Relaxed structures from a DFT study of interstitial H in amorphous In-Ga-Zn oxide (In:Ga:Zn = 2:2:1)

They can include metastable forms and reference structures, such as a clean host or a free molecule. Learned potentials proposed many of the starting structures, and made any amorphous part.

A periodic cell (Ga28HIn28O98Zn14, charge -1), relaxed in r2SCAN:
169
Lattice="12.8972 0 0 0 12.8972 0 0 0 12.8972" pbc="T T T"
O 9.506 2.363 0.113
O 10.209 4.983 0.161
Ga 8.082 3.581 0.329
Zn 1.203 12.266 0.315
O 9.142 7.938 0.414
O 7.103 10.257 0.549
O 2.006 1.033 0.716
Ga 11.252 3.51 0.71
In 5.454 1.404 0.756
Ga 10.563 6.741 0.759
O 11.836 10.671 0.898
O 4.824 12.251 0.925
O 12.847 4.636 1.143
O 12.162 7.621 1.065
Ga 10.169 11.475 1.074
Ga 4.252 4.499 1.181
O 1.931 8.557 1.526
Ga 8.19 9.067 1.498
O 7.214 0.731 1.585
O 5.864 5.417 1.637
O 4.201 2.775 1.728
O 2.779 5.461 1.688
O 4.786 8.324 1.731
Zn 6.779 11.803 1.74
Zn 0.266 9.571 1.809
H 5.543 7.729 1.852
O 10.116 0.088 2.147
O 1.47 11.267 2.103
O 8.169 3.745 2.173
O 9.409 10.25 2.209
In 3.606 11.144 2.338
In 8.834 1.741 2.362
Zn 2.562 1.814 2.352
Ga 1.233 4.744 2.429
O 10.874 3.051 2.503
O 10.522 6.271 2.672
In 3.075 7.353 2.776
Ga 12.149 7.128 2.86
O 7.147 8.595 2.924
O 1.361 3.098 3.141
O 12.75 0.541 3.24
Zn 9.614 4.662 3.211
Ga 5.659 9.717 3.339
Ga 6.142 5.499 3.436
O 12.223 8.947 3.444
O 0.775 6.218 3.476
O 2.989 0.11 3.648
O 6.577 11.354 3.603
Ga 1.226 12.342 3.616
Ga 11.068 12.891 3.711
Zn 10.37 9.739 3.798
O 4.528 6.332 3.91
In 12.427 2.586 4.062
O 7.608 1.361 4.285
O 7.498 6.229 4.385
O 2.49 8.505 4.419
O 6.043 4.007 4.513
O 10.546 11.471 4.687
O 10.728 1.442 4.803
O 9.737 8.345 4.914
Ga 6.104 2.264 5.005
Zn 7.628 12.164 5.015
O 9.131 4.111 5.145
In 7.687 8.23 5.054
O 5.59 8.985 5.082
In 0.577 9.241 5.09
O 0.93 11.304 5.074
O 11.962 4.389 5.258
O 2.42 4.527 5.392
O 4.379 1.925 5.63
In 0.682 5.617 5.615
In 3.937 12.757 5.614
In 9.006 2.036 5.788
O 0.663 2.074 5.771
In 3.957 5.752 5.819
O 12.71 7.459 5.825
Ga 3.462 9.006 5.902
Zn 2.438 2.672 6.069
In 7.306 4.985 6.109
O 7.811 10.247 6.143
O 4.023 10.727 6.094
Ga 10.514 4.514 6.349
Ga 5.902 10.451 6.348
O 5.999 12.394 6.312
O 8.755 0.096 6.576
In 10.893 8.025 6.568
O 6.949 2.469 6.726
In 10.585 11.886 6.738
O 11.88 10.044 6.782
O 3.932 7.532 6.888
O 1.76 9.338 6.911
O 7.442 7.125 7.013
O 2.482 0.062 7.107
O 5.401 5.043 7.079
Zn 12.379 1.96 7.24
In 0.976 11.506 7.165
O 10.392 6.076 7.251
O 10.29 2.909 7.373
O 1.436 6.044 7.58
O 12.233 0.033 7.651
Zn 5.667 7.558 7.766
In 7.136 0.45 7.95
In 5.102 3.173 7.89
O 8.217 4.747 8.005
Ga 1.399 7.859 8.014
O 5.979 9.566 8.022
O 2.966 2.952 8.067
Ga 8.824 6.593 8.227
O 9.638 8.41 8.241
In 8.209 10.025 8.309
O 9.963 11.189 8.587
O 5.282 1.201 8.765
O 12.877 2.919 8.832
Ga 9.046 3.319 8.781
In 3.218 0.736 8.922
In 1.544 4.398 8.912
O 12.622 8.013 8.856
In 11.519 9.829 8.923
O 0.497 11.042 9.203
O 7.134 11.67 9.231
O 8.078 1.894 9.396
O 2.506 8.47 9.398
Zn 5.31 10.8 9.36
O 5.459 7.364 9.703
O 3.634 11.649 9.677
O 3.171 5.63 9.803
In 12.677 0.185 9.874
O 5.391 3.643 9.936
O 8.4 6.607 10.064
O 1.679 0.935 10.235
O 10.996 1.398 10.219
O 10.039 4.073 10.176
Ga 11.757 3.244 10.301
O 12.877 5.027 10.302
Ga 3.68 7.351 10.263
In 2.122 10.337 10.404
O 7.994 9.315 10.507
Ga 7.007 7.729 10.588
In 6.242 1.881 10.685
In 12.623 7.172 10.747
Ga 4.033 4.396 10.842
O 11.059 9.602 10.921
Ga 9.479 5.482 11.278
O 5.441 10.652 11.41
In 9.414 0.912 11.463
O 2.543 3.517 11.499
O 10.707 6.898 11.468
Zn 9.576 8.548 11.465
In 7.54 11.201 11.497
O 7.388 0.379 11.57
O 4.447 0.958 11.655
O 0.725 9.196 11.683
O 12.78 12.135 11.747
Zn 2.438 1.614 11.883
O 1.343 6.597 11.943
O 3.613 8.303 11.864
Ga 12.209 10.433 12.022
Ga 4.251 12.001 11.964
O 12.267 3.025 12.088
In 0.89 4.576 12.2
O 7.833 5.08 12.162
O 6.48 7.615 12.343
O 2.645 11.188 12.275
O 9.533 11.809 12.281
O 4.637 5.203 12.371
O 6.474 2.882 12.596
Ga 1.955 8.136 12.681
Zn 5.241 9.122 12.739
Ga 6.316 5.875 12.775

A periodic cell (Ga28HIn28O98Zn14, charge -1), relaxed in HSE06:
169
Lattice="12.8972 0 0 0 12.8972 0 0 0 12.8972" pbc="T T T"
O 9.508 2.376 0.135
O 10.22 5.002 0.142
Ga 8.059 3.57 0.334
Zn 1.229 12.206 0.319
O 9.107 7.938 0.394
O 7.215 10.357 0.545
O 2.033 0.971 0.713
Ga 11.251 3.539 0.723
In 5.441 1.423 0.783
Ga 10.515 6.753 0.753
O 11.892 10.705 0.909
O 4.823 12.249 1.01
O 12.867 4.641 1.137
O 12.11 7.632 1.059
Ga 10.201 11.457 1.114
Ga 4.244 4.51 1.19
O 4.733 8.236 1.514
O 1.899 8.488 1.488
Ga 8.194 9.097 1.482
O 7.207 0.788 1.588
O 5.891 5.352 1.635
O 4.179 2.78 1.719
Zn 6.84 11.85 1.744
O 2.793 5.474 1.752
Zn 0.261 9.527 1.804
H 5.601 8.032 1.902
O 1.536 11.207 2.133
O 10.093 0.069 2.194
O 8.183 3.734 2.171
O 9.48 10.187 2.22
Zn 2.528 1.827 2.318
In 8.842 1.749 2.379
Ga 1.229 4.768 2.445
In 3.65 11.129 2.427
O 10.888 3.063 2.509
O 10.475 6.282 2.658
In 3.164 7.402 2.719
Ga 12.112 7.105 2.831
O 7.07 8.613 2.853
O 1.34 3.104 3.126
Zn 9.598 4.665 3.222
O 12.759 0.523 3.268
Ga 6.164 5.532 3.419
Ga 5.745 9.848 3.446
O 0.681 6.191 3.511
O 12.229 8.903 3.466
O 6.726 11.409 3.617
Ga 1.23 12.309 3.616
O 2.998 0.045 3.67
Ga 11.072 0.008 3.744
O 4.575 6.39 3.895
Zn 10.396 9.753 3.852
In 12.426 2.596 4.069
O 7.621 1.413 4.3
O 7.525 6.239 4.37
O 2.527 8.525 4.377
O 6.026 4.047 4.514
O 10.547 11.494 4.729
O 10.725 1.471 4.803
Ga 6.102 2.299 5.004
O 9.762 8.35 4.96
In 0.622 9.223 5.046
In 7.724 8.217 5.064
O 5.724 9.01 5.115
O 0.886 11.281 5.07
Zn 7.68 12.184 5.085
O 9.122 4.125 5.16
O 11.95 4.397 5.285
O 2.425 4.573 5.36
O 4.372 1.901 5.552
In 0.666 5.61 5.623
In 3.948 12.751 5.626
O 0.674 2.121 5.765
In 9.005 2.061 5.798
In 3.996 5.742 5.764
Ga 3.435 9.013 5.914
Zn 2.467 2.708 6.026
O 12.821 7.512 5.997
O 4.074 10.707 6.008
In 7.293 4.996 6.103
O 7.857 10.285 6.194
O 6 12.392 6.345
Ga 10.497 4.528 6.367
Ga 5.942 10.456 6.389
O 8.769 0.141 6.611
In 10.925 8.052 6.616
O 6.911 2.484 6.727
O 3.957 7.521 6.818
O 11.868 10.062 6.831
In 10.576 11.893 6.776
O 1.765 9.351 6.888
O 7.438 7.117 6.991
O 2.471 0.02 7.084
O 5.388 5.023 7.067
Zn 12.412 1.944 7.238
O 10.397 6.102 7.244
In 0.949 11.483 7.16
O 10.271 2.926 7.38
O 1.389 5.994 7.592
O 12.238 0.028 7.661
Zn 5.666 7.578 7.735
In 5.095 3.183 7.934
Ga 1.261 7.835 7.919
In 7.125 0.467 7.962
O 2.969 2.951 8.03
O 8.233 4.764 7.973
O 5.996 9.566 8.041
Ga 8.821 6.608 8.211
O 9.612 8.417 8.241
In 8.217 10.042 8.331
O 9.957 11.2 8.611
O 5.256 1.192 8.776
Ga 9.021 3.331 8.775
O 12.538 8.01 8.85
In 3.225 0.655 8.894
O 12.877 2.877 8.853
In 1.536 4.355 8.88
In 11.517 9.866 8.963
O 0.497 11.042 9.206
O 7.128 11.681 9.237
O 8.011 1.933 9.347
O 2.399 8.397 9.319
Zn 5.322 10.81 9.385
O 3.588 11.548 9.539
O 5.412 7.361 9.665
O 3.133 5.559 9.823
In 12.712 0.191 9.885
O 5.355 3.601 9.975
O 8.363 6.59 10.04
O 1.719 0.941 10.215
O 10.02 4.06 10.177
Ga 3.611 7.311 10.155
O 11.01 1.373 10.251
Ga 11.738 3.224 10.305
O 12.879 4.981 10.283
In 2.136 10.274 10.369
Ga 6.974 7.717 10.537
O 7.963 9.312 10.494
In 6.258 1.852 10.697
In 12.586 7.1 10.691
Ga 4.022 4.377 10.895
O 11.018 9.651 10.94
Ga 9.451 5.476 11.271
O 10.675 6.897 11.417
Zn 9.557 8.545 11.441
O 5.442 10.66 11.445
O 7.468 0.376 11.534
In 9.485 0.888 11.548
In 7.565 11.205 11.498
O 2.576 3.503 11.64
O 4.49 0.901 11.698
O 3.51 8.306 11.732
O 0.701 9.206 11.656
O 12.792 12.141 11.744
Zn 2.466 1.579 11.883
O 1.263 6.576 11.928
Ga 12.207 10.446 12.019
O 12.244 3.033 12.097
Ga 4.274 11.975 12.085
In 0.877 4.551 12.19
O 7.823 5.088 12.192
O 2.658 11.167 12.229
O 6.465 7.621 12.286
O 9.576 11.815 12.329
O 4.638 5.223 12.391
O 6.474 2.857 12.585
Ga 1.898 8.113 12.634
Zn 5.13 9.044 12.622
Ga 6.31 5.909 12.804
